Relaxed structures from a DFT study of a regular Si-O bond near the interface of amorphous SiO2 on amorphous InGaZnO4 (model 2)

They can include metastable forms and reference structures, such as a clean host or a free molecule. Learned potentials proposed many of the starting structures, and made any amorphous part.

A reaction's end (Ga20H2In20O150Si35Zn20), relaxed in r2SCAN:
247
Lattice="11 0 0 0 11 0 0 0 26.7144" pbc="T T T"
In 8.404 5.782 0.09
In 10.993 9.032 0.065
Zn 9.027 1.157 0.235
O 6.987 1.447 0.161
O 3.522 9.05 0.155
O 7.248 3.951 0.537
Zn 10.729 3.512 0.614
O 6.711 6.907 0.739
O 6.802 9.485 0.905
Zn 5.901 0.175 1.002
O 9.746 10.544 0.993
Ga 2.542 10.517 1.11
Zn 2.659 7.56 1.242
O 9.729 7.806 1.291
Zn 2.356 2.544 1.726
O 3.956 6.238 1.684
O 4.227 0.046 1.799
O 9.54 2.408 1.789
O 1.436 9.173 1.815
O 1.022 4.07 2.013
O 9.079 5.326 2.093
O 1.623 0.846 2.161
In 8.49 9.23 2.266
Zn 10.563 0.725 2.45
Zn 10.702 6.56 2.357
In 7.892 3.435 2.586
In 5.719 6.657 2.585
O 1.485 6.831 2.94
O 3.535 3.324 2.962
In 2.836 5.24 3.184
O 6.598 1.999 3.357
O 7.466 7.641 3.45
Ga 4.557 10.26 3.469
O 8.934 10.82 3.538
O 6.749 5.067 3.637
Ga 1.619 8.587 3.641
O 3.524 8.754 3.705
In 0.056 3.609 3.79
Ga 8.488 5.984 3.835
O 6.361 10.191 3.752
Zn 4.814 2.393 4.022
Zn 1.913 0.831 4.269
O 0.157 1.639 4.251
Ga 7.358 0.669 4.428
O 9.143 4.071 4.401
O 4.433 6.257 4.409
O 10.062 6.741 4.423
O 3.854 0.626 4.494
O 0.907 10.014 4.618
O 1.534 4.64 5.076
Zn 6.879 8.681 5.107
Zn 10.079 0.097 5.152
Ga 5.724 5.142 5.324
Ga 3.711 7.715 5.447
O 1.783 7.777 5.543
O 8.627 1.351 5.646
O 4.558 3.645 5.595
O 5.022 9.015 5.955
Ga 2.757 3.619 6.132
In 0.237 6.328 6.121
O 6.644 6.736 6.112
O 8.304 9.572 6.09
O 6.169 0.966 6.228
O 2.353 1.802 6.279
In 9.036 3.254 6.413
O 7.034 4.225 6.396
In 4.297 0.075 6.513
Ga 1.079 9.48 6.461
O 10.977 10.973 6.935
O 3.974 6.67 7.018
O 9.546 5.313 7.113
Zn 7.851 0.391 7.281
Zn 6.14 2.692 7.259
Ga 7.733 5.798 7.306
O 2.682 9.886 7.256
Ga 0.886 1.485 7.414
O 10.88 3.02 7.439
O 10.858 8.32 7.44
Zn 5.562 7.75 7.479
Ga 9.037 8.837 7.569
O 2.792 4.115 7.896
O 8.032 2.276 8.115
O 1.063 6.098 8.18
Ga 2.968 5.956 8.352
O 8.187 7.408 8.354
O 4.41 0.619 8.586
Zn 0.047 4.487 8.711
O 8.361 10.128 8.774
Zn 3.334 2.515 8.877
O 5.385 3.054 9
O 7.186 5.239 9.041
O 5.405 8.748 9.036
O 1.67 1.43 9.088
Ga 0.652 7.811 9.219
In 3.523 9.717 9.168
O 2.568 7.746 9.537
Ga 8.601 2.702 9.785
O 4.168 5.756 9.796
Ga 8.698 6.168 9.808
Ga 5.651 4.645 9.895
O 0.51 9.572 10.027
Zn 9.841 10.562 9.983
O 9.949 1.498 10.154
O 9.47 4.383 10.158
O 10.317 7.065 10.228
In 7.024 8.937 10.282
In 5.248 1.329 10.434
Ga 0.679 1.986 10.506
O 1.011 3.826 10.764
O 3.681 2.664 10.879
O 7.36 2.139 11.07
Ga 3.69 7.086 11.11
O 3.49 10.614 11.053
O 7.87 7.118 11.177
O 6.1 10.615 11.312
O 8.745 9.729 11.497
Ga 2.683 3.933 11.652
O 5.98 4.733 11.706
In 1.562 10.129 11.741
O 5.297 7.871 11.831
Zn 10.566 4.67 11.911
O 0.888 1.108 12.092
O 2.992 5.696 12.218
In 9.643 7.936 12.241
O 2.703 8.282 12.259
In 7.685 0.394 12.386
Zn 7.009 3.362 12.623
In 4.4 9.645 12.734
O 10.773 6.298 12.845
In 6.659 6.423 12.773
Zn 1.439 7.098 13.16
O 0.303 9.052 13.317
O 2.374 3.513 13.417
H 5.027 3.992 13.392
O 6.271 1.766 13.46
O 10.269 3.462 13.594
O 8.032 4.756 13.564
O 8.998 0.726 13.843
O 8.14 7.601 13.827
O 2.429 10.5 13.793
In 0.872 2.101 13.898
H 4.907 3.506 13.955
O 5.535 10.448 14.228
In 3.362 5.122 14.28
O 5.207 6.304 14.388
Si 1.131 9.871 14.492
Si 9.135 4.107 14.589
Si 5.631 0.972 14.739
O 0.157 0.085 14.996
O 2.115 6.573 15.085
Si 9.516 10.991 15.149
O 4.2 1.64 15.171
O 8.955 9.505 15.348
O 8.265 3.035 15.445
Si 8.146 8.118 15.359
O 1.635 2.428 15.729
Si 5.267 7.277 15.708
O 3.998 8.285 15.667
O 9.842 5.011 15.757
O 6.585 8.168 15.814
O 1.419 8.973 15.797
O 6.595 1.121 16.049
Si 3.161 2.421 16.123
Si 2.492 7.812 16.082
O 3.805 4.024 16.172
O 9.188 0.804 16.498
Si 7.966 1.856 16.502
O 8.85 7.234 16.496
O 5.069 6.241 16.945
Si 9.383 5.838 17.081
Si 4.624 4.768 17.423
O 3.19 1.927 17.651
O 2.508 7.509 17.653
O 5.898 3.901 17.821
O 8.222 5.068 17.904
O 7.941 2.42 18.012
O 10.542 6.176 18.16
O 0.761 0.776 18.408
Si 7.369 3.84 18.507
O 3.639 4.845 18.673
Si 2.039 1.763 18.773
O 1.42 3.18 19.247
Si 2.551 7.918 19.219
O 9.886 9.767 19.262
O 2.968 9.456 19.466
Si 10.862 0.056 19.567
Si 10.837 6.537 19.721
O 1.11 7.523 19.809
O 2.913 1.08 19.959
O 3.633 7.053 20.031
O 7.325 3.88 20.114
Si 3.785 5.462 20.172
O 9.916 1.135 20.345
O 9.668 7.417 20.441
O 0.109 5.125 20.492
Si 2.561 10.615 20.535
Si 1.255 3.979 20.649
Si 9.29 8.987 20.606
O 0.964 10.539 20.651
O 5.238 5.258 20.773
O 2.636 4.743 21.04
O 7.697 9.058 20.962
Si 6.481 4.451 21.378
Si 9.393 0.592 21.792
O 0.986 2.847 21.774
O 9.822 9.979 21.836
O 7.771 0.544 21.896
O 3.201 10.493 21.983
Si 7.243 10.017 22.224
O 5.87 3.239 22.253
O 7.353 5.463 22.252
O 5.652 9.877 22.324
O 10.041 1.516 22.942
Si 4.405 10.611 23.03
Si 0.467 2.26 23.18
O 4.882 1.104 23.403
O 9.628 4.99 23.401
O 8.812 7.406 23.364
Si 8.265 5.877 23.519
Si 5.313 2.634 23.624
O 7.847 9.736 23.711
O 1.387 1.213 24.029
O 3.959 3.371 24.188
O 0.484 3.483 24.22
O 0.945 6.01 24.284
Si 8.873 8.666 24.382
O 3.884 9.914 24.379
Si 10.784 4.895 24.499
O 6.468 2.826 24.757
O 3.219 7.35 24.814
O 10.313 9.167 24.838
O 7.561 5.632 24.923
Si 2.057 6.378 25.401
Si 4 8.662 25.382
O 5.583 8.329 25.455
Si 1.21 1.267 25.657
Si 3.467 3.526 25.721
O 8.162 8.183 25.789
O 2.754 4.961 25.922
O 10.237 4.906 26.048
O 10.79 1.835 26.193
O 2.386 2.362 26.253
O 1.537 10.808 26.266
Si 6.374 2.909 26.379
Si 6.741 8.255 26.549
O 1.299 7.151 26.602
O 4.767 3.18 26.672

A reaction's end (Ga20H2In20O150Si35Zn20), relaxed in r2SCAN:
247
Lattice="11 0 0 0 11 0 0 0 26.7144" pbc="T T T"
O 7.006 1.423 0.147
In 8.413 5.755 0.064
In 0.028 9.02 0.067
O 3.556 9.091 0.123
Zn 9.048 1.134 0.219
O 7.264 3.932 0.519
Zn 10.737 3.494 0.62
O 6.727 6.9 0.706
O 6.856 9.48 0.905
Zn 5.931 0.159 1.027
O 9.778 10.531 0.994
Ga 2.562 10.539 1.096
Zn 2.711 7.602 1.25
O 9.762 7.796 1.294
Zn 2.353 2.553 1.734
O 3.977 6.256 1.683
O 4.246 0.044 1.806
O 9.537 2.389 1.77
O 1.474 9.181 1.807
O 1.009 4.069 2.034
O 9.071 5.311 2.084
O 1.633 0.85 2.158
Zn 10.715 6.516 2.345
In 8.525 9.208 2.275
Zn 10.568 0.721 2.448
In 7.892 3.412 2.578
In 5.744 6.646 2.575
O 3.561 3.343 2.929
O 1.49 6.83 2.932
In 2.843 5.248 3.179
O 6.592 1.976 3.35
O 7.475 7.623 3.452
Ga 4.546 10.252 3.477
O 8.921 10.81 3.54
O 6.744 5.047 3.637
Ga 1.616 8.579 3.637
O 3.518 8.746 3.717
In 0.053 3.603 3.819
Ga 8.487 5.957 3.833
O 6.345 10.169 3.77
Zn 4.803 2.383 4.011
O 0.14 1.622 4.24
Zn 1.898 0.815 4.275
Ga 7.339 0.648 4.437
O 9.124 4.043 4.405
O 4.431 6.251 4.407
O 10.067 6.698 4.42
O 3.841 0.621 4.495
O 0.893 9.999 4.611
O 1.53 4.631 5.077
Zn 6.857 8.657 5.116
Zn 10.062 0.085 5.152
Ga 5.707 5.123 5.322
Ga 3.694 7.696 5.457
O 1.766 7.762 5.543
O 4.54 3.627 5.582
O 8.602 1.325 5.663
O 5.005 8.992 5.98
Ga 2.746 3.604 6.135
In 0.222 6.311 6.127
O 6.624 6.712 6.122
O 8.279 9.547 6.098
O 6.143 0.953 6.24
O 2.325 1.787 6.27
In 8.984 3.23 6.428
O 6.999 4.201 6.42
In 4.267 0.063 6.518
Ga 1.058 9.457 6.459
O 10.959 10.951 6.925
O 3.939 6.634 7.022
O 9.498 5.294 7.138
Zn 7.82 0.371 7.298
Zn 6.107 2.668 7.292
Ga 7.685 5.775 7.34
O 2.658 9.862 7.257
Ga 0.855 1.471 7.405
O 10.848 3.005 7.405
O 10.828 8.29 7.431
Zn 5.527 7.71 7.49
Ga 9.012 8.81 7.576
O 2.784 4.097 7.894
O 7.986 2.249 8.159
O 1.01 6.053 8.173
Ga 2.921 5.939 8.363
O 8.139 7.395 8.385
O 4.377 0.583 8.589
Zn 10.918 4.482 8.676
O 8.337 10.101 8.781
Zn 3.289 2.506 8.896
O 5.35 3.031 9.032
O 1.627 1.424 9.081
O 7.115 5.23 9.077
O 5.353 8.635 9.091
Ga 0.604 7.777 9.217
In 3.507 9.668 9.166
O 2.517 7.702 9.509
O 4.093 5.701 9.832
Ga 8.641 6.128 9.845
Ga 8.513 2.643 9.862
Ga 5.596 4.613 9.954
O 0.438 9.536 10.021
Zn 9.779 10.554 10.041
O 9.91 1.483 10.159
O 9.412 4.337 10.171
O 10.266 7.025 10.225
In 7.033 8.891 10.244
In 5.2 1.301 10.44
Ga 0.642 1.977 10.504
O 0.988 3.794 10.836
O 3.624 2.625 10.891
O 3.447 10.573 11.049
Ga 3.659 7.02 11.142
O 7.277 2.088 11.169
O 7.812 7.07 11.214
O 6.044 10.551 11.214
O 8.687 9.692 11.531
Ga 2.675 3.909 11.701
In 1.515 10.08 11.713
O 5.861 4.701 11.782
Zn 10.514 4.627 11.914
O 5.239 7.774 11.939
O 0.847 1.063 12.073
In 9.604 7.894 12.248
O 2.639 8.234 12.201
O 2.984 5.657 12.306
In 7.498 0.259 12.486
Zn 6.805 3.31 12.735
In 4.355 9.578 12.715
O 10.724 6.248 12.841
In 6.619 6.364 12.847
Zn 1.408 7.026 13.139
O 0.256 8.989 13.306
O 2.395 3.468 13.47
O 5.96 1.817 13.567
O 10.232 3.423 13.63
O 7.966 4.69 13.582
O 2.388 10.415 13.745
O 8.818 0.706 13.912
In 0.832 2.065 13.863
O 8.138 7.547 13.852
O 5.83 10.346 13.984
In 3.368 5.05 14.38
Si 1.074 9.831 14.463
Si 9.084 4.074 14.606
O 5.237 6.166 14.62
Si 5.626 0.771 14.763
O 0.082 0.057 14.911
O 2.064 6.598 15.028
Si 9.459 10.979 15.171
O 4.128 0.794 15.399
H 4.089 3.141 15.391
Si 8.119 8.117 15.362
O 8.988 9.464 15.393
O 8.232 3.022 15.505
O 3.971 8.277 15.599
O 1.702 2.103 15.663
O 9.802 5.016 15.747
O 6.551 8.303 15.725
Si 5.284 7.341 15.79
O 1.387 8.988 15.805
O 6.62 0.997 16.032
Si 3.255 2.03 15.963
Si 2.463 7.814 16.039
O 9.186 0.805 16.538
Si 7.922 1.818 16.528
O 8.692 7.185 16.537
O 3.409 4.908 16.641
H 2.601 4.618 17.086
Si 9.35 5.828 17.082
O 5.255 6.604 17.241
O 5.89 4.081 17.473
O 3.249 2.153 17.585
Si 4.708 5.144 17.649
O 2.548 7.518 17.627
O 7.738 2.399 18.031
O 8.298 4.995 17.98
O 10.55 6.235 18.101
O 0.813 1.023 18.427
Si 7.221 3.879 18.41
Si 2.153 1.945 18.753
O 4.084 4.95 19.092
Si 2.559 8.019 19.173
O 9.987 9.921 19.223
O 1.631 3.399 19.267
O 2.91 9.585 19.332
Si 10.918 0.242 19.553
Si 10.841 6.618 19.662
O 1.126 7.588 19.749
O 3.031 1.191 19.891
O 6.87 4.055 19.97
O 3.644 7.266 20.099
O 9.921 1.267 20.34
O 9.693 7.539 20.355
O 0.1 5.21 20.45
Si 3.852 5.724 20.493
Si 9.36 9.119 20.541
Si 2.62 10.734 20.455
O 1.027 10.751 20.643
Si 1.304 4.138 20.686
O 7.767 9.183 20.901
O 2.586 5.004 21.18
Si 6.402 4.555 21.443
O 5.174 5.605 21.369
Si 9.44 0.687 21.791
O 1.04 2.953 21.761
O 9.893 10.081 21.793
O 7.823 0.619 21.942
O 3.299 10.516 21.872
O 5.852 3.267 22.247
O 7.574 5.343 22.175
Si 7.315 10.073 22.214
O 5.729 9.903 22.322
O 10.105 1.609 22.932
Si 4.448 10.616 22.983
Si 0.546 2.323 23.17
O 8.862 7.388 23.331
O 4.89 1.11 23.387
O 9.758 4.991 23.407
Si 8.373 5.84 23.486
Si 5.317 2.639 23.618
O 7.935 9.734 23.68
O 1.434 1.232 24.004
O 3.965 3.37 24.196
O 0.608 3.51 24.252
O 1.023 6.036 24.305
O 3.881 9.888 24.298
Si 8.926 8.64 24.362
Si 10.881 4.911 24.532
O 6.481 2.814 24.745
O 3.304 7.335 24.833
O 10.366 9.127 24.832
O 7.63 5.59 24.87
Si 2.131 6.386 25.428
O 5.636 8.402 25.438
Si 4.043 8.687 25.358
Si 1.229 1.275 25.636
Si 3.487 3.518 25.733
O 8.198 8.16 25.763
O 2.8 4.961 25.956
O 10.293 4.917 26.064
O 10.8 1.833 26.163
O 1.555 10.819 26.25
O 2.396 2.364 26.259
Si 6.393 2.882 26.367
Si 6.784 8.263 26.535
O 1.361 7.167 26.612
O 4.789 3.15 26.672

A reaction's end (Ga20H2In20O150Si35Zn20), relaxed in r2SCAN:
247
Lattice="11 0 0 0 11 0 0 0 26.7144" pbc="T T T"
In 8.396 5.782 0.09
In 10.992 9.033 0.07
Zn 9.024 1.157 0.236
O 6.985 1.446 0.153
O 3.521 9.049 0.159
O 7.248 3.948 0.533
Zn 10.724 3.514 0.618
O 6.704 6.906 0.744
O 6.8 9.485 0.907
Zn 5.9 0.175 0.997
O 9.743 10.545 0.995
Ga 2.543 10.518 1.112
Zn 2.659 7.559 1.244
O 9.729 7.809 1.298
Zn 2.353 2.547 1.725
O 3.955 6.237 1.69
O 4.228 0.047 1.8
O 9.537 2.407 1.79
O 1.436 9.174 1.817
O 1.018 4.072 2.017
O 9.073 5.327 2.095
O 1.624 0.847 2.162
In 8.487 9.23 2.27
Zn 10.563 0.726 2.449
Zn 10.701 6.558 2.359
In 7.89 3.436 2.585
In 5.716 6.657 2.593
O 1.483 6.831 2.942
O 3.532 3.323 2.964
In 2.834 5.24 3.188
O 6.599 1.997 3.359
O 7.464 7.639 3.457
Ga 4.561 10.258 3.469
O 8.936 10.818 3.542
O 6.747 5.065 3.643
Ga 1.623 8.588 3.641
O 3.529 8.752 3.705
In 0.056 3.609 3.795
Ga 8.486 5.983 3.838
O 6.363 10.188 3.754
Zn 4.814 2.392 4.019
O 0.157 1.638 4.25
Zn 1.916 0.832 4.269
Ga 7.358 0.667 4.43
O 9.14 4.07 4.403
O 4.433 6.255 4.416
O 10.062 6.738 4.426
O 3.858 0.624 4.493
O 0.913 10.015 4.619
O 1.537 4.641 5.076
Zn 6.88 8.68 5.113
Zn 10.083 0.095 5.152
Ga 5.725 5.139 5.331
Ga 3.713 7.714 5.452
O 1.787 7.778 5.543
O 8.628 1.345 5.648
O 4.562 3.642 5.593
O 5.025 9.013 5.957
Ga 2.761 3.616 6.129
In 0.243 6.335 6.118
O 6.646 6.729 6.124
O 8.304 9.568 6.097
O 6.173 0.964 6.232
O 2.355 1.8 6.274
In 9.029 3.248 6.409
O 7.035 4.223 6.41
In 4.3 0.074 6.513
Ga 1.083 9.481 6.463
O 10.979 10.971 6.934
O 3.973 6.673 7.029
O 9.546 5.311 7.122
Zn 7.857 0.387 7.286
Zn 6.147 2.684 7.27
Ga 7.728 5.791 7.326
O 2.686 9.883 7.259
Ga 0.886 1.486 7.409
O 10.884 3.022 7.41
O 10.863 8.318 7.439
Zn 5.564 7.749 7.483
Ga 9.043 8.834 7.574
O 2.802 4.111 7.891
O 8.042 2.272 8.125
O 1.066 6.097 8.177
Ga 2.969 5.947 8.358
O 8.195 7.401 8.359
O 4.415 0.622 8.585
Zn 10.995 4.509 8.658
O 8.372 10.126 8.781
Zn 3.339 2.504 8.863
O 5.4 3.059 9.006
O 5.416 8.753 9.036
O 1.663 1.436 9.081
O 7.187 5.24 9.074
Ga 0.659 7.814 9.221
In 3.532 9.715 9.168
O 2.573 7.745 9.546
Ga 8.604 2.705 9.8
O 4.158 5.744 9.812
Ga 8.713 6.174 9.814
Ga 5.648 4.639 9.923
O 0.513 9.576 10.022
Zn 9.845 10.572 9.996
O 9.499 4.387 10.14
O 9.958 1.507 10.167
O 10.327 7.07 10.235
In 7.032 8.944 10.287
In 5.263 1.333 10.434
Ga 0.692 2.001 10.51
O 3.682 2.639 10.849
O 1.051 3.816 10.832
O 7.359 2.162 11.086
Ga 3.688 7.084 11.121
O 3.495 10.603 11.053
O 7.881 7.123 11.179
O 6.106 10.618 11.313
O 8.745 9.738 11.509
Ga 2.746 3.922 11.665
In 1.569 10.119 11.738
O 5.904 4.734 11.758
O 5.302 7.87 11.828
Zn 10.596 4.689 11.899
O 0.908 1.103 12.086
O 2.976 5.696 12.237
In 9.653 7.948 12.251
O 2.711 8.278 12.276
In 7.675 0.413 12.396
Zn 6.928 3.375 12.67
In 4.406 9.646 12.738
In 6.672 6.421 12.759
O 10.779 6.309 12.852
Zn 1.461 7.069 13.176
O 0.305 9.062 13.3
O 6.182 1.781 13.431
O 2.608 3.429 13.441
O 8.088 4.724 13.536
O 10.371 3.482 13.589
O 8.143 7.574 13.831
O 2.427 10.509 13.798
O 8.977 0.735 13.858
In 0.965 2.098 13.874
O 5.54 10.454 14.231
In 3.458 5.105 14.272
O 5.231 6.323 14.379
Si 1.129 9.867 14.486
Si 9.208 4.102 14.566
Si 5.601 0.984 14.735
O 0.156 0.079 14.996
H 6.214 4.267 14.974
H 5.831 3.639 15.061
O 2.168 6.54 15.08
Si 9.518 10.984 15.148
O 4.176 1.609 15.224
O 8.972 9.488 15.31
O 8.39 3.004 15.435
Si 8.155 8.11 15.357
O 1.616 2.442 15.733
O 9.866 5.039 15.74
Si 5.276 7.285 15.714
O 4.008 8.289 15.671
O 6.596 8.171 15.819
O 1.416 8.939 15.771
O 6.605 1.173 16.01
Si 3.141 2.427 16.141
Si 2.503 7.793 16.073
O 3.773 4.028 16.198
O 9.17 0.752 16.519
Si 7.994 1.854 16.488
O 8.857 7.244 16.507
O 5.074 6.228 16.932
Si 9.383 5.836 17.072
Si 4.606 4.77 17.44
O 3.159 1.942 17.671
O 2.517 7.511 17.651
O 5.868 3.898 17.862
O 8.198 5.063 17.862
O 7.936 2.428 17.995
O 10.524 6.156 18.174
O 0.739 0.788 18.423
Si 7.36 3.841 18.5
O 3.614 4.874 18.681
Si 2.015 1.773 18.794
Si 2.544 7.925 19.216
O 1.402 3.193 19.266
O 9.867 9.772 19.273
O 2.956 9.465 19.463
Si 10.845 0.059 19.579
Si 10.828 6.541 19.727
O 1.096 7.533 19.793
O 2.89 1.088 19.977
O 3.617 7.067 20.05
O 7.338 3.893 20.11
Si 3.777 5.475 20.184
O 9.903 1.138 20.362
O 9.66 7.421 20.448
O 0.109 5.141 20.516
Si 2.546 10.615 20.54
Si 9.278 8.989 20.616
Si 1.25 3.991 20.669
O 0.949 10.533 20.657
O 5.239 5.264 20.761
O 7.686 9.058 20.974
O 2.637 4.746 21.057
Si 6.482 4.457 21.37
Si 9.383 0.592 21.808
O 0.977 2.856 21.789
O 9.81 9.979 21.849
O 7.761 0.544 21.915
O 3.19 10.485 21.987
O 5.867 3.245 22.244
Si 7.233 10.016 22.237
O 7.35 5.466 22.251
O 5.643 9.876 22.332
O 10.033 1.517 22.957
Si 4.395 10.614 23.032
Si 0.459 2.263 23.191
O 4.871 1.11 23.393
O 9.623 4.988 23.406
O 8.81 7.404 23.37
Si 8.26 5.876 23.521
Si 5.308 2.639 23.615
O 7.837 9.731 23.724
O 1.383 1.215 24.035
O 3.956 3.377 24.185
O 0.478 3.484 24.235
O 0.94 6.012 24.287
Si 8.868 8.663 24.39
O 3.88 9.923 24.388
Si 10.779 4.897 24.506
O 6.464 2.826 24.75
O 3.214 7.355 24.813
O 10.307 9.168 24.844
O 7.553 5.63 24.923
Si 2.054 6.38 25.401
Si 3.997 8.665 25.384
O 5.58 8.33 25.457
Si 1.21 1.268 25.662
Si 3.466 3.53 25.718
O 8.159 8.174 25.796
O 2.753 4.965 25.921
O 10.232 4.912 26.054
O 10.791 1.834 26.201
O 2.386 2.365 26.254
O 1.537 10.809 26.27
Si 6.373 2.908 26.372
O 1.298 7.152 26.604
Si 6.736 8.253 26.553
O 4.766 3.182 26.668

A reaction's end (Ga20H2In20O150Si35Zn20), relaxed in r2SCAN:
247
Lattice="11 0 0 0 11 0 0 0 26.7144" pbc="T T T"
O 7.01 1.418 0.143
In 8.417 5.744 0.055
In 0.03 9.023 0.068
O 3.57 9.076 0.143
Zn 9.054 1.137 0.21
O 7.27 3.924 0.511
Zn 10.748 3.492 0.608
O 6.735 6.884 0.712
O 6.857 9.467 0.901
Zn 5.932 0.145 1.003
O 9.778 10.536 0.99
Ga 2.569 10.537 1.089
Zn 2.709 7.591 1.247
O 9.771 7.805 1.304
Zn 2.362 2.551 1.716
O 3.98 6.244 1.672
O 4.252 0.053 1.794
O 9.548 2.393 1.763
O 1.473 9.185 1.798
O 1.018 4.071 2.024
O 1.64 0.851 2.149
O 9.078 5.31 2.077
Zn 10.722 6.516 2.338
In 8.527 9.212 2.274
Zn 10.575 0.723 2.437
In 7.902 3.413 2.571
In 5.745 6.639 2.57
O 3.56 3.336 2.926
O 1.497 6.831 2.924
In 2.846 5.242 3.167
O 6.604 1.982 3.352
O 7.478 7.621 3.448
Ga 4.556 10.254 3.462
O 8.93 10.815 3.536
O 6.753 5.044 3.635
Ga 1.62 8.585 3.624
O 3.524 8.748 3.695
In 0.058 3.604 3.807
Ga 8.492 5.959 3.825
O 6.356 10.173 3.756
Zn 4.814 2.385 3.999
O 0.147 1.625 4.231
Zn 1.908 0.821 4.26
Ga 7.349 0.65 4.432
O 9.132 4.045 4.401
O 4.441 6.249 4.393
O 10.073 6.699 4.412
O 3.852 0.623 4.48
O 0.9 10.005 4.6
Zn 10.075 0.091 5.144
O 1.538 4.632 5.068
Zn 6.863 8.659 5.103
Ga 5.715 5.122 5.318
Ga 3.701 7.699 5.43
O 1.775 7.769 5.527
O 4.55 3.627 5.573
O 8.612 1.323 5.662
O 5.01 8.994 5.954
Ga 2.756 3.603 6.122
In 0.239 6.314 6.109
O 6.635 6.707 6.12
O 8.289 9.54 6.084
O 6.157 0.951 6.236
O 2.332 1.788 6.255
In 8.988 3.23 6.419
O 7.005 4.199 6.423
Ga 1.068 9.463 6.446
In 4.277 0.071 6.5
O 10.97 10.955 6.92
O 3.945 6.629 6.99
O 9.508 5.3 7.135
O 2.669 9.869 7.239
Zn 7.835 0.37 7.293
Zn 6.119 2.662 7.297
Ga 7.69 5.772 7.343
Ga 0.867 1.476 7.395
O 10.855 3.008 7.384
O 10.843 8.291 7.418
Zn 5.525 7.709 7.463
Ga 9.025 8.804 7.558
O 2.798 4.094 7.882
O 8.001 2.248 8.166
O 1.029 6.053 8.154
Ga 2.942 5.933 8.341
O 8.153 7.397 8.387
O 4.374 0.609 8.565
Zn 10.905 4.499 8.632
O 8.364 10.1 8.763
Zn 3.299 2.515 8.899
O 5.369 3.035 9.038
O 5.37 8.657 9.047
O 1.627 1.447 9.077
O 7.151 5.218 9.087
In 3.525 9.683 9.141
Ga 0.631 7.782 9.199
O 2.543 7.707 9.479
O 4.146 5.724 9.788
Ga 8.681 6.124 9.835
Ga 8.524 2.646 9.871
Ga 5.622 4.614 9.962
O 0.478 9.547 9.999
Zn 9.813 10.553 10.008
O 9.919 1.482 10.176
O 9.453 4.333 10.162
O 10.3 7.03 10.213
In 7.053 8.87 10.208
In 5.21 1.304 10.428
Ga 0.648 1.998 10.506
O 3.646 2.633 10.896
O 1.022 3.789 10.902
O 3.488 10.598 11.021
Ga 3.692 7.041 11.086
O 6.082 10.553 11.149
O 7.287 2.098 11.19
O 7.854 7.067 11.201
O 8.722 9.684 11.498
In 1.553 10.111 11.686
Ga 2.709 3.893 11.751
O 5.872 4.706 11.796
Zn 10.541 4.64 11.917
O 5.285 7.791 11.864
O 0.896 1.092 12.07
O 2.996 5.682 12.243
In 9.627 7.901 12.24
O 2.688 8.255 12.164
In 7.532 0.235 12.431
In 4.401 9.583 12.671
Zn 6.791 3.298 12.774
O 10.749 6.261 12.837
In 6.665 6.378 12.822
Zn 1.411 7.098 13.113
O 0.303 8.977 13.279
O 5.867 1.86 13.614
O 10.278 3.424 13.635
O 2.504 3.523 13.559
O 7.998 4.678 13.576
O 2.413 10.426 13.703
O 8.158 7.566 13.849
O 8.742 0.693 13.936
In 0.908 2.109 13.856
O 5.921 10.352 13.897
In 3.429 5.24 14.293
Si 1.093 9.865 14.428
Si 9.122 4.076 14.605
O 5.298 6.334 14.55
O 0.061 0.072 14.798
Si 5.668 0.731 14.756
O 2.107 6.702 15.006
Si 9.466 10.969 15.149
Si 8.15 8.126 15.365
O 9.081 9.431 15.402
O 4.198 0.548 15.451
H 4.102 2.843 15.524
O 8.279 3.024 15.512
O 1.741 1.831 15.642
O 3.998 8.387 15.585
O 9.845 5.03 15.731
O 6.598 8.418 15.734
Si 5.322 7.466 15.76
O 1.409 9.076 15.803
O 6.657 0.99 16.023
Si 3.261 1.723 16.028
Si 2.494 7.908 16.031
H 3.711 3.793 16.298
O 3.688 4.783 16.41
O 9.221 0.79 16.523
Si 7.961 1.807 16.52
O 8.639 7.135 16.531
Si 9.405 5.832 17.077
O 5.26 6.691 17.19
O 6.037 4.174 17.469
O 3.242 1.91 17.636
Si 4.809 5.194 17.558
O 2.579 7.568 17.604
O 7.775 2.375 18.026
O 8.455 4.946 18.036
O 10.596 6.322 18.063
Si 7.325 3.872 18.427
O 0.795 0.931 18.452
Si 2.122 1.859 18.795
O 4.088 4.971 18.954
O 1.605 3.327 19.239
Si 2.585 8.026 19.164
O 9.941 9.872 19.249
O 2.946 9.586 19.36
Si 10.897 0.169 19.58
Si 10.874 6.629 19.642
O 1.15 7.608 19.745
O 2.965 1.176 20.004
O 6.954 4.007 19.983
O 3.666 7.242 20.062
O 9.923 1.22 20.361
O 0.132 5.203 20.395
Si 3.873 5.685 20.389
O 9.713 7.503 20.381
Si 2.596 10.689 20.511
Si 1.312 4.107 20.636
Si 9.342 9.071 20.577
O 0.999 10.648 20.664
O 7.751 9.13 20.942
O 2.626 4.947 21.09
O 5.197 5.563 21.261
Si 6.429 4.537 21.423
Si 9.433 0.656 21.813
O 1.022 2.962 21.752
O 9.87 10.044 21.826
O 3.262 10.453 21.931
O 7.815 0.59 21.956
O 5.869 3.266 22.245
O 7.563 5.363 22.175
Si 7.301 10.048 22.236
O 5.714 9.892 22.336
O 10.104 1.591 22.94
Si 4.439 10.61 23.005
Si 0.542 2.322 23.158
O 8.873 7.387 23.34
O 4.874 1.118 23.36
O 9.754 4.987 23.397
Si 8.373 5.841 23.483
Si 5.319 2.639 23.607
O 7.911 9.719 23.709
O 1.44 1.236 23.993
O 3.973 3.379 24.187
O 0.605 3.506 24.245
O 1.021 6.036 24.296
Si 8.925 8.637 24.372
O 3.911 9.917 24.354
Si 10.881 4.909 24.52
O 6.481 2.799 24.739
O 3.295 7.349 24.826
O 10.361 9.141 24.837
O 7.629 5.583 24.865
Si 2.127 6.391 25.419
O 5.64 8.367 25.443
Si 4.052 8.681 25.373
Si 1.239 1.275 25.624
Si 3.493 3.525 25.723
O 8.208 8.137 25.774
O 2.804 4.967 25.944
O 10.297 4.915 26.055
O 10.809 1.829 26.158
O 2.402 2.369 26.249
O 1.57 10.819 26.24
Si 6.395 2.876 26.36
Si 6.79 8.244 26.538
O 1.357 7.165 26.607
O 4.792 3.154 26.665
